Relaxed structures from a DFT study of these cases:
- P on Si's site with added H near the interface of SiO2 on Si(001)
- P on Si's site near the interface of SiO2 on Si(001)

They can include metastable forms and reference structures, such as a clean host or a free molecule. Learned potentials proposed many of the starting structures, and made any amorphous part.

A periodic cell (H6O86PSi165, charge +1), relaxed in r2SCAN:
258
Lattice="12.1738 0 0 0 12.1738 0 -0.3008 0.1299 29.8115" pbc="T T T"
O 0.963 8.339 0.005
O 5.97 6.087 0.102
Si 9.352 11.255 0.121
O 3.806 1.398 0.22
Si 2.459 8.961 0.404
Si 2.256 0.931 0.542
O 10.4 10.083 0.484
Si 4.483 5.563 0.632
Si 11.727 7.685 0.632
Si 7.105 10.579 0.627
Si 5.289 1.931 0.689
Si 11.897 3.918 0.729
Si 7.46 6.631 0.664
Si 9.55 3.288 0.89
O 9.877 0.296 1.041
Si 2.312 10.992 1.685
Si 3.509 7.348 1.822
Si 6.103 0.091 1.924
Si 1.102 2.444 1.947
Si 7.193 8.601 1.929
Si 10.896 9.435 1.928
Si 8.403 4.974 2.03
Si 12.091 5.876 1.984
Si 4.814 3.746 2.063
Si 9.649 1.405 2.225
Si 4.16 11.575 3.147
Si 5.312 8.023 3.236
Si 0.497 10.434 3.165
Si 2.905 3.156 3.307
Si 1.751 6.656 3.257
Si 9.023 9.108 3.335
Si 7.787 0.704 3.438
Si 6.629 4.298 3.407
Si 10.232 5.57 3.384
Si 11.567 1.802 3.454
Si 1.104 8.565 4.54
Si 3.523 1.237 4.558
Si 5.972 6.192 4.636
Si 4.733 9.816 4.628
Si 10.853 3.697 4.697
Si 2.343 4.931 4.718
Si 8.42 10.978 4.675
Si 12.101 12.126 4.726
Si 7.18 2.496 4.791
Si 9.628 7.356 4.76
Si 1.755 0.63 6.016
Si 5.302 1.85 6.02
Si 0.497 4.326 6.046
Si 4.177 5.548 6.031
Si 11.498 7.992 6.017
Si 2.906 9.175 5.97
Si 6.57 10.383 6.015
Si 9.037 3.093 6.083
Si 7.774 6.748 6.057
Si 10.233 11.582 6.055
Si 5.947 0.035 7.38
Si 9.633 1.255 7.41
Si 1.113 2.474 7.368
Si 4.744 3.698 7.374
Si 8.393 4.92 7.42
Si 12.068 6.156 7.389
Si 3.536 7.37 7.373
Si 7.175 8.567 7.409
Si 10.848 9.775 7.419
Si 2.329 10.986 7.378
Si 7.774 0.662 8.736
Si 2.928 3.099 8.734
Si 1.719 6.747 8.743
Si 11.464 1.887 8.751
Si 6.555 4.293 8.759
Si 10.237 5.544 8.751
Si 5.351 7.957 8.766
Si 9.011 9.153 8.769
Si 0.498 10.426 8.754
Si 4.132 11.593 8.757
Si 12.063 0.082 10.123
Si 3.529 1.276 10.097
Si 7.168 2.482 10.12
Si 10.859 3.725 10.119
Si 2.331 4.917 10.104
Si 5.942 6.117 10.136
Si 9.601 7.316 10.149
Si 1.087 8.575 10.079
Si 4.745 9.777 10.123
Si 8.382 11.005 10.079
Si 9.01 3.114 11.448
Si 2.887 9.176 11.447
Si 10.201 11.627 11.422
Si 1.709 0.716 11.484
Si 5.334 1.878 11.484
Si 0.546 4.295 11.492
Si 4.115 5.505 11.521
Si 7.765 6.698 11.514
Si 11.455 7.964 11.46
Si 6.565 10.422 11.46
Si 5.96 0.067 12.844
Si 9.595 1.281 12.772
Si -0.066 6.132 12.817
Si 3.496 7.374 12.844
Si 7.124 8.573 12.786
Si 10.774 9.79 12.761
Si 2.303 11.021 12.757
Si 1.12 2.509 12.938
Si 4.718 3.677 12.895
Si 8.393 4.866 12.899
Si 0.458 10.392 14.043
Si 8.938 9.201 14.118
Si 4.095 11.611 14.142
Si 7.797 0.749 14.182
Si 11.383 1.852 14.166
Si 10.311 5.504 14.177
P 1.712 6.759 14.237
Si 5.31 8.025 14.193
Si 6.522 4.249 14.285
Si 2.943 3.112 14.376
Si 9.667 7.382 15.408
Si 5.968 6.212 15.483
Si 1.083 8.623 15.466
Si 8.368 11.062 15.459
Si 12.007 12.157 15.453
Si 10.672 3.613 15.556
Si 4.734 9.847 15.576
Si 3.536 1.152 15.653
Si 7.037 2.388 15.749
Si 2.421 5.07 15.716
O 11.862 3.679 16.691
Si 7.909 6.615 16.681
Si 1.715 0.192 16.811
Si 11.299 8.352 16.758
Si 6.436 10.95 16.78
Si 10.283 11.318 16.786
Si 8.715 3.555 16.893
Si 2.805 9.433 16.858
Si 5.49 1.031 17.007
Si 4.306 5.703 17.021
O 8.177 5.082 17.183
O 10.788 9.817 17.253
O 2.204 10.878 17.342
Si 0.842 4.566 17.421
H 4.649 4.406 17.68
O 7.818 7.67 17.915
H 10.051 12.132 18.005
O 1.24 1.001 18.137
O 11.66 7.567 18.124
O 3.029 8.488 18.191
O 6.907 10.213 18.18
O 9.168 3.09 18.393
O 1.604 3.598 18.484
Si 4.136 7.391 18.695
Si 11.877 6.101 18.766
Si 7.028 8.735 18.835
O 10.408 5.421 18.907
O 5.518 8.18 18.983
Si 1.744 2.138 19.168
Si 4.754 1.215 19.275
O 3.318 1.957 19.447
Si 9.686 4.118 19.552
O 4.571 11.872 19.862
O 5.788 2.059 20.183
O 0.45 6.277 20.172
O 3.737 6.767 20.159
O 7.848 8.845 20.212
O 10.802 3.35 20.396
O 8.459 4.656 20.428
O 0.853 1.98 20.503
H 2.243 11.07 20.519
O 6.096 5.725 20.751
O 8.133 1.536 21.143
H 2.423 7.965 21.141
O 8.725 11.168 21.117
Si 3.572 11.34 21.062
O 10.672 0.834 21.172
Si 11.577 2.187 21.186
Si 4.743 6.348 21.394
Si 6.657 2.039 21.548
Si 7.306 4.95 21.501
Si 8.13 9.726 21.545
Si 0.53 6.932 21.648
Si 9.182 0.431 21.681
O 1.674 8.064 21.737
O 4.176 9.99 21.71
O 11.297 7.626 22.021
O 6.761 3.551 22.109
O 3.484 0.309 22.204
O 5.136 7.658 22.241
O 4.032 5.218 22.295
O 6.721 9.845 22.316
O 9.206 9.055 22.521
O 0.788 5.682 22.639
Si 5.261 9.225 22.62
O 5.964 1.099 22.68
O 11.778 2.699 22.702
O 7.793 5.879 22.735
O 3.948 2.668 23.15
Si 4.424 1.131 23.225
O 9.963 4.588 23.197
Si 10.402 8.236 23.208
O 9.073 0.472 23.294
Si 3.897 4.215 23.564
Si 10.999 3.533 23.848
Si 8.951 5.671 23.852
O 9.743 7.052 24.105
Si 1.095 5.301 24.17
O 11.316 9.142 24.198
O 5.011 9.419 24.214
O 2.463 4.468 24.251
O 11.351 0.258 24.447
Si 9.892 0.929 24.602
O 4.303 0.466 24.703
O 10.103 2.525 24.732
O -0.09 4.34 24.735
O 5.052 4.513 24.666
O 1.197 6.657 25.026
O 1.749 12 24.958
O 4.807 7.05 25.142
O 8.364 5.13 25.248
Si 5.454 8.493 25.474
O 7.082 8.476 25.613
Si 0.267 12.156 25.593
Si 11.206 9.374 25.81
Si 3.132 12.284 25.769
O 9.125 0.449 25.917
Si 4.941 5.61 25.855
O 9.613 9.425 26.077
O -0.209 10.745 26.272
Si 1.144 7.375 26.47
O 2.283 8.526 26.507
O 0.344 1.311 26.557
O 11.885 8.129 26.611
Si 8.099 9.268 26.607
O 2.939 1.397 26.746
Si 7.744 5.08 26.733
O 3.665 5.233 26.75
O 3.349 11.008 26.733
O 6.267 5.733 26.759
O 7.482 10.757 26.789
O 4.84 8.965 26.902
O 7.472 3.555 27.176
Si 8.296 12.1 27.177
Si 3.344 9.482 27.262
Si 1.575 1.925 27.457
O 1.748 3.546 27.619
O 1.389 6.211 27.591
O 7.272 1.037 27.733
O 8.727 5.888 27.745
Si 2.475 5.004 27.806
O 8.192 8.494 28.023
Si 7.282 2.513 28.388
O 9.321 11.738 28.375
Si 8.74 7.161 28.78
O 1.27 1.21 28.884
O 3.022 9.396 28.851
H -0.173 4.291 29.133
O 5.887 2.607 29.227
H 6.02 10.495 29.193
O 8.551 2.787 29.349
O 3.163 5.159 29.268
O 10.269 7.42 29.321

A periodic cell (H6O86PSi165, charge +1), relaxed in r2SCAN:
258
Lattice="12.1738 0 0 0 12.1738 0 -0.3008 0.1299 29.8115" pbc="T T T"
O 0.972 8.329 0.006
O 5.979 6.073 0.108
Si 9.366 11.252 0.111
O 3.817 1.392 0.218
Si 2.468 8.951 0.402
Si 2.266 0.928 0.54
O 10.422 10.088 0.48
Si 4.49 5.554 0.639
Si 11.733 7.679 0.632
Si 7.121 10.569 0.63
Si 5.297 1.925 0.698
Si 11.913 3.912 0.732
Si 7.467 6.62 0.674
Si 9.565 3.285 0.891
O 9.886 0.302 1.02
Si 2.33 10.985 1.68
Si 3.524 7.343 1.825
Si 6.12 0.083 1.925
Si 7.21 8.593 1.934
Si 10.912 9.434 1.924
Si 1.12 2.438 1.951
Si 8.419 4.966 2.037
Si 12.107 5.87 1.985
Si 4.828 3.739 2.073
Si 9.667 1.397 2.219
Si 4.18 11.564 3.147
Si 5.331 8.013 3.242
Si 0.52 10.422 3.163
Si 2.924 3.145 3.316
Si 1.77 6.645 3.259
Si 9.045 9.099 3.334
Si 7.809 0.693 3.436
Si 6.649 4.287 3.414
Si 10.252 5.559 3.388
Si 11.586 1.788 3.452
Si 1.129 8.554 4.542
Si 3.55 1.224 4.563
Si 5.997 6.184 4.644
Si 4.759 9.808 4.631
Si 10.878 3.685 4.697
Si 2.368 4.922 4.723
Si 8.447 10.968 4.674
Si -0.044 12.114 4.723
Si 7.208 2.485 4.793
Si 9.655 7.348 4.761
Si 1.783 0.615 6.018
Si 5.334 1.836 6.025
Si 0.524 4.312 6.048
Si 4.205 5.534 6.039
Si 11.526 7.978 6.019
Si 2.934 9.162 5.972
Si 6.6 10.373 6.017
Si 9.066 3.08 6.085
Si 7.804 6.742 6.063
Si 10.266 11.566 6.051
Si 9.673 1.239 7.405
Si 1.145 2.461 7.369
Si 4.78 3.682 7.382
Si 8.427 4.911 7.42
Si -0.071 6.142 7.391
Si 3.571 7.361 7.377
Si 7.211 8.564 7.417
Si 10.88 9.762 7.419
Si 2.361 10.971 7.381
Si 5.987 12.196 7.386
Si 7.824 0.644 8.737
Si 2.961 3.079 8.737
Si 1.756 6.734 8.745
Si 11.501 1.87 8.752
Si 6.596 4.279 8.766
Si 10.273 5.531 8.751
Si 5.389 7.945 8.772
Si 9.049 9.152 8.782
Si 0.53 10.406 8.755
Si 4.17 11.572 8.756
Si -0.077 0.06 10.12
Si 3.567 1.251 10.095
Si 7.235 2.466 10.117
Si 10.899 3.71 10.117
Si 2.378 4.905 10.103
Si 5.986 6.106 10.143
Si 9.64 7.305 10.146
Si 1.122 8.558 10.087
Si 4.786 9.764 10.131
Si 8.432 11.005 10.107
Si 1.747 0.669 11.477
Si 5.397 1.848 11.45
Si 9.065 3.108 11.47
Si 0.589 4.284 11.478
Si 4.164 5.484 11.529
Si 7.815 6.686 11.518
Si 11.486 7.952 11.464
Si 2.929 9.151 11.454
Si 6.607 10.407 11.473
Si 10.255 11.639 11.459
Si 5.999 0.06 12.844
Si 9.677 1.306 12.83
Si -0.033 6.114 12.812
Si 7.171 8.554 12.793
Si 10.812 9.779 12.776
Si 2.334 10.98 12.778
Si 1.187 2.485 12.893
Si 4.825 3.639 12.859
Si 8.461 4.872 12.918
Si 3.533 7.351 12.857
Si 8.972 9.204 14.134
Si 0.494 10.332 14.078
Si 4.138 11.578 14.147
Si 7.834 0.754 14.182
Si 11.497 1.911 14.214
Si 10.367 5.516 14.211
P 1.734 6.709 14.231
Si 5.363 7.987 14.198
Si 3.049 3.025 14.276
Si 6.598 4.228 14.292
Si 9.705 7.403 15.441
Si -0.1 12.164 15.424
Si 5.982 6.162 15.498
Si 1.068 8.538 15.535
Si 8.371 11.071 15.462
Si 2.481 4.921 15.579
Si 4.785 9.81 15.569
Si 3.587 1.121 15.66
Si 10.917 3.711 15.655
Si 7.158 2.399 15.773
Si 7.938 6.598 16.676
Si 10.295 11.434 16.731
Si 1.765 0.102 16.819
Si 2.854 9.338 16.821
Si 6.447 10.945 16.811
Si 8.89 3.565 16.922
Si 0.664 4.339 16.935
Si 11.251 8.431 16.88
Si 5.542 1.064 17.024
Si 4.28 5.613 16.994
O 8.296 5.078 17.162
O 10.8 9.951 17.214
O 2.259 10.783 17.286
H 4.664 4.322 17.642
O 0.428 5.784 17.64
H 10.062 0.115 17.925
O 7.844 7.65 17.915
O 1.087 3.328 18.139
O 1.278 0.741 18.234
O 3.053 8.425 18.173
O 6.88 10.175 18.204
O 11.367 7.851 18.396
O 9.259 3.124 18.452
Si 4.128 7.299 18.675
Si 7.018 8.684 18.837
Si 11.742 6.365 18.886
O 10.406 5.486 19.033
O 5.524 8.082 18.954
Si 1.594 2.09 19.053
Si 4.616 1.354 19.228
O 3.203 2.192 19.253
Si 9.68 4.171 19.632
O 4.332 12.018 19.803
O 3.719 6.654 20.107
O 5.628 2.14 20.214
O 0.474 6.405 20.2
O 7.827 8.805 20.222
O 0.783 2.008 20.448
O 8.395 4.664 20.442
O 10.764 3.431 20.533
H 2.137 11.021 20.594
O 6.051 5.709 20.819
O 10.597 0.873 21.133
O 8.007 1.467 21.073
O 8.726 11.138 21.115
Si 3.474 11.402 21.06
Si 11.537 2.201 21.205
Si 4.673 6.349 21.397
Si 6.567 2.031 21.532
Si 7.263 4.935 21.545
H 1.996 8.662 21.473
Si 8.116 9.701 21.543
Si 9.116 0.434 21.645
Si 0.562 6.932 21.726
O 4.174 10.087 21.688
O 11.34 7.686 22.037
O 1.844 7.876 22.001
O 6.751 3.517 22.142
O 3.358 0.365 22.202
O 5.064 7.702 22.179
O 3.976 5.244 22.342
O 6.704 9.842 22.305
O 9.186 9.029 22.529
O 5.873 1.071 22.647
Si 5.227 9.253 22.588
O 11.778 2.635 22.742
O 0.733 5.635 22.667
O 7.781 5.854 22.775
Si 4.346 1.14 23.22
O 3.905 2.686 23.171
O 9.964 4.559 23.203
Si 10.4 8.242 23.222
O 9.026 0.513 23.259
Si 3.863 4.23 23.597
Si 10.986 3.495 23.868
Si 8.963 5.649 23.864
O 9.77 7.027 24.095
Si 1.056 5.278 24.206
O 11.291 9.157 24.225
O 4.977 9.424 24.185
O 2.438 4.474 24.306
O 11.292 0.231 24.463
Si 9.836 0.917 24.591
O 4.245 0.446 24.684
O 5.033 4.506 24.688
O 10.069 2.506 24.751
O -0.112 4.299 24.769
O 1.126 6.647 25.042
O 1.693 11.995 24.96
O 4.807 7.047 25.124
O 8.394 5.119 25.27
Si 5.432 8.501 25.445
O 7.059 8.491 25.595
Si 0.217 12.158 25.609
Si 11.176 9.381 25.838
Si 3.083 12.274 25.761
O 9.046 0.422 25.886
Si 4.943 5.619 25.862
O 9.582 9.427 26.09
O -0.246 10.752 26.306
Si 1.111 7.372 26.485
O 2.255 8.517 26.498
O 0.311 1.32 26.564
O 11.857 8.135 26.638
Si 8.067 9.259 26.616
O 2.908 1.394 26.73
Si 7.748 5.072 26.744
O 3.305 11.002 26.727
O 3.669 5.265 26.772
O 6.279 5.742 26.752
O 7.444 10.741 26.826
O 4.815 8.97 26.872
O 7.458 3.547 27.179
Si 3.32 9.474 27.249
Si 8.267 12.086 27.184
Si 1.556 1.931 27.454
O 1.749 3.552 27.615
O 1.377 6.211 27.605
O 7.263 1.03 27.758
Si 2.472 5.01 27.816
O 8.731 5.864 27.766
O 8.168 8.462 28.017
Si 7.283 2.513 28.399
O 9.321 11.73 28.359
Si 8.74 7.147 28.789
O 3.02 9.379 28.841
O 1.272 1.215 28.884
H -0.157 4.282 29.136
O 5.893 2.614 29.242
H 6.027 10.481 29.202
O 8.559 2.792 29.347
O 3.159 5.153 29.281
O 10.269 7.42 29.324

A periodic cell (H6O86PSi165, charge +1), relaxed in r2SCAN:
258
Lattice="12.1738 0 0 0 12.1738 0 -0.3008 0.1299 29.8115" pbc="T T T"
O 0.979 8.329 0.006
O 5.984 6.073 0.108
Si 9.372 11.253 0.109
O 3.822 1.39 0.22
Si 2.474 8.953 0.406
Si 2.271 0.927 0.541
O 10.427 10.089 0.479
Si 4.495 5.554 0.639
Si 11.739 7.679 0.632
Si 7.127 10.569 0.627
Si 5.301 1.924 0.701
Si 11.918 3.911 0.733
Si 7.473 6.619 0.672
Si 9.57 3.285 0.892
O 9.891 0.302 1.021
Si 2.333 10.985 1.683
Si 3.53 7.342 1.826
Si 6.125 0.081 1.926
Si 7.215 8.593 1.932
Si 10.917 9.434 1.923
Si 1.124 2.436 1.952
Si 8.424 4.966 2.037
Si 12.112 5.871 1.985
Si 4.832 3.739 2.073
Si 9.671 1.397 2.22
Si 4.184 11.562 3.148
Si 5.337 8.012 3.241
Si 0.524 10.421 3.164
Si 2.928 3.143 3.317
Si 1.775 6.643 3.26
Si 9.049 9.098 3.333
Si 7.814 0.691 3.437
Si 6.653 4.286 3.414
Si 10.257 5.558 3.388
Si 11.59 1.787 3.453
Si 1.133 8.552 4.542
Si 3.554 1.222 4.564
Si 6.001 6.182 4.644
Si 4.763 9.806 4.631
Si 10.881 3.683 4.698
Si 2.372 4.92 4.724
Si 8.451 10.966 4.674
Si -0.041 12.112 4.725
Si 7.211 2.483 4.793
Si 9.659 7.346 4.761
Si 1.787 0.612 6.019
Si 5.337 1.833 6.025
Si 0.527 4.309 6.048
Si 4.209 5.531 6.039
Si 11.529 7.975 6.019
Si 2.938 9.159 5.972
Si 6.604 10.37 6.017
Si 9.069 3.077 6.085
Si 7.808 6.739 6.063
Si 10.269 11.563 6.052
Si 9.675 1.236 7.406
Si 1.147 2.457 7.37
Si 4.782 3.679 7.382
Si 8.43 4.908 7.42
Si -0.07 6.139 7.391
Si 3.573 7.357 7.377
Si 7.214 8.56 7.417
Si 10.883 9.758 7.42
Si 2.363 10.968 7.381
Si 5.989 12.192 7.386
Si 7.827 0.64 8.738
Si 2.963 3.076 8.738
Si 1.758 6.73 8.745
Si 11.502 1.867 8.753
Si 6.598 4.276 8.766
Si 10.275 5.527 8.752
Si 5.391 7.94 8.771
Si 9.052 9.147 8.782
Si 0.533 10.401 8.755
Si 4.173 11.568 8.756
Si -0.075 0.056 10.12
Si 3.568 1.247 10.095
Si 7.237 2.461 10.116
Si 10.9 3.706 10.118
Si 2.378 4.901 10.103
Si 5.987 6.102 10.143
Si 9.642 7.301 10.147
Si 1.124 8.553 10.087
Si 4.787 9.758 10.13
Si 8.434 10.999 10.106
Si 5.399 1.843 11.45
Si 1.748 0.664 11.478
Si 9.066 3.104 11.471
Si 0.59 4.279 11.479
Si 4.164 5.48 11.528
Si 7.816 6.681 11.519
Si 11.488 7.946 11.466
Si 2.931 9.146 11.454
Si 6.608 10.4 11.472
Si 10.256 11.632 11.458
Si 9.677 1.299 12.827
Si -0.032 6.107 12.815
Si 7.17 8.547 12.794
Si 10.813 9.772 12.777
Si 2.334 10.974 12.778
Si 5.999 12.227 12.84
Si 1.188 2.48 12.894
Si 4.826 3.635 12.857
Si 8.459 4.868 12.92
Si 3.533 7.346 12.857
Si 8.973 9.196 14.134
Si 0.495 10.325 14.079
Si 4.139 11.573 14.145
Si 7.833 0.746 14.177
Si 11.496 1.901 14.211
Si 10.367 5.508 14.212
P 1.736 6.704 14.234
Si 5.362 7.981 14.2
Si 3.053 3.019 14.276
Si 6.593 4.226 14.295
Si 9.706 7.395 15.443
Si -0.099 12.157 15.424
Si 5.979 6.161 15.508
Si 1.069 8.533 15.539
Si 8.374 11.066 15.459
Si 2.484 4.915 15.58
Si 4.786 9.806 15.568
Si 3.589 1.115 15.658
Si 10.913 3.698 15.651
Si 7.152 2.389 15.765
Si 7.941 6.591 16.682
Si 10.296 11.428 16.733
Si 1.766 0.099 16.817
Si 2.856 9.337 16.821
Si 6.452 10.939 16.808
Si 8.88 3.55 16.913
Si 0.661 4.329 16.923
Si 11.25 8.426 16.882
Si 5.542 1.057 17.025
Si 4.279 5.604 17.009
O 8.281 5.061 17.151
O 10.797 9.944 17.217
O 2.261 10.782 17.285
O 0.416 5.781 17.611
H 4.669 4.316 17.659
H 10.062 0.11 17.925
O 7.861 7.636 17.928
O 1.089 3.331 18.137
O 1.279 0.745 18.228
O 3.064 8.423 18.174
O 6.892 10.165 18.198
O 9.235 3.1 18.445
O 11.361 7.838 18.396
Si 4.14 7.305 18.681
Si 7.034 8.681 18.84
Si 11.719 6.339 18.859
Si 1.599 2.092 19.049
O 10.378 5.463 18.974
O 5.54 8.074 18.954
Si 4.615 1.348 19.229
O 3.207 2.196 19.244
Si 9.672 4.155 19.612
O 4.328 12.017 19.804
O 5.63 2.139 20.209
O 0.425 6.323 20.188
O 3.717 6.72 20.151
O 7.832 8.813 20.23
O 0.791 2.011 20.444
O 8.401 4.658 20.438
O 10.772 3.434 20.507
H 2.135 11.015 20.597
O 6.066 5.722 20.802
O 10.601 0.884 21.13
O 8.013 1.478 21.074
H 2.413 7.968 21.116
O 8.729 11.15 21.119
Si 3.467 11.393 21.063
Si 11.543 2.21 21.195
Si 4.709 6.36 21.413
Si 6.568 2.033 21.527
Si 7.272 4.935 21.538
Si 9.122 0.446 21.648
Si 8.129 9.71 21.551
Si 0.541 6.94 21.68
O 4.212 10.098 21.681
O 1.714 8.044 21.773
O 6.743 3.523 22.132
O 11.317 7.643 22.056
O 3.364 0.362 22.205
O 5.078 7.71 22.203
O 4.002 5.25 22.341
O 6.726 9.844 22.329
O 9.203 9.042 22.531
O 5.879 1.074 22.646
Si 5.242 9.27 22.601
O 11.783 2.657 22.728
O 0.789 5.672 22.651
O 7.779 5.855 22.77
Si 4.352 1.14 23.218
O 3.916 2.689 23.17
O 9.968 4.576 23.201
Si 10.398 8.238 23.234
O 9.036 0.534 23.261
Si 3.879 4.232 23.598
Si 10.998 3.515 23.859
Si 8.957 5.655 23.866
O 9.744 7.04 24.115
Si 1.079 5.303 24.19
O 11.302 9.147 24.229
O 4.984 9.436 24.198
O 2.454 4.487 24.301
O 11.302 0.24 24.461
Si 9.851 0.933 24.592
O 4.255 0.453 24.686
O -0.097 4.328 24.746
O 5.048 4.513 24.689
O 10.092 2.522 24.751
O 1.149 6.665 25.038
O 1.705 11.998 24.962
O 4.811 7.054 25.129
O 8.385 5.11 25.266
Si 5.44 8.508 25.454
O 7.067 8.494 25.599
Si 0.228 12.162 25.607
Si 11.187 9.381 25.839
Si 3.093 12.279 25.763
O 9.06 0.441 25.889
Si 4.949 5.625 25.865
O 9.593 9.431 26.092
O -0.237 10.755 26.302
Si 1.123 7.379 26.486
O 2.266 8.524 26.507
O 0.319 1.323 26.564
O 11.868 8.138 26.643
Si 8.078 9.264 26.616
O 2.917 1.399 26.733
Si 7.75 5.074 26.745
O 3.318 11.008 26.731
O 3.676 5.263 26.771
O 6.283 5.75 26.757
O 7.457 10.749 26.82
O 4.826 8.974 26.882
O 7.459 3.552 27.185
Si 8.279 12.094 27.181
Si 3.331 9.482 27.256
Si 1.562 1.932 27.455
O 1.753 3.553 27.616
O 1.385 6.212 27.601
O 7.271 1.033 27.758
Si 2.478 5.011 27.815
O 8.739 5.871 27.759
O 8.177 8.469 28.019
Si 7.288 2.514 28.402
O 9.33 11.734 28.358
Si 8.747 7.15 28.786
O 3.03 9.387 28.848
O 1.277 1.216 28.885
H -0.151 4.28 29.137
O 5.898 2.613 29.246
H 6.033 10.482 29.2
O 8.566 2.793 29.348
O 3.165 5.154 29.28
O 10.275 7.421 29.324
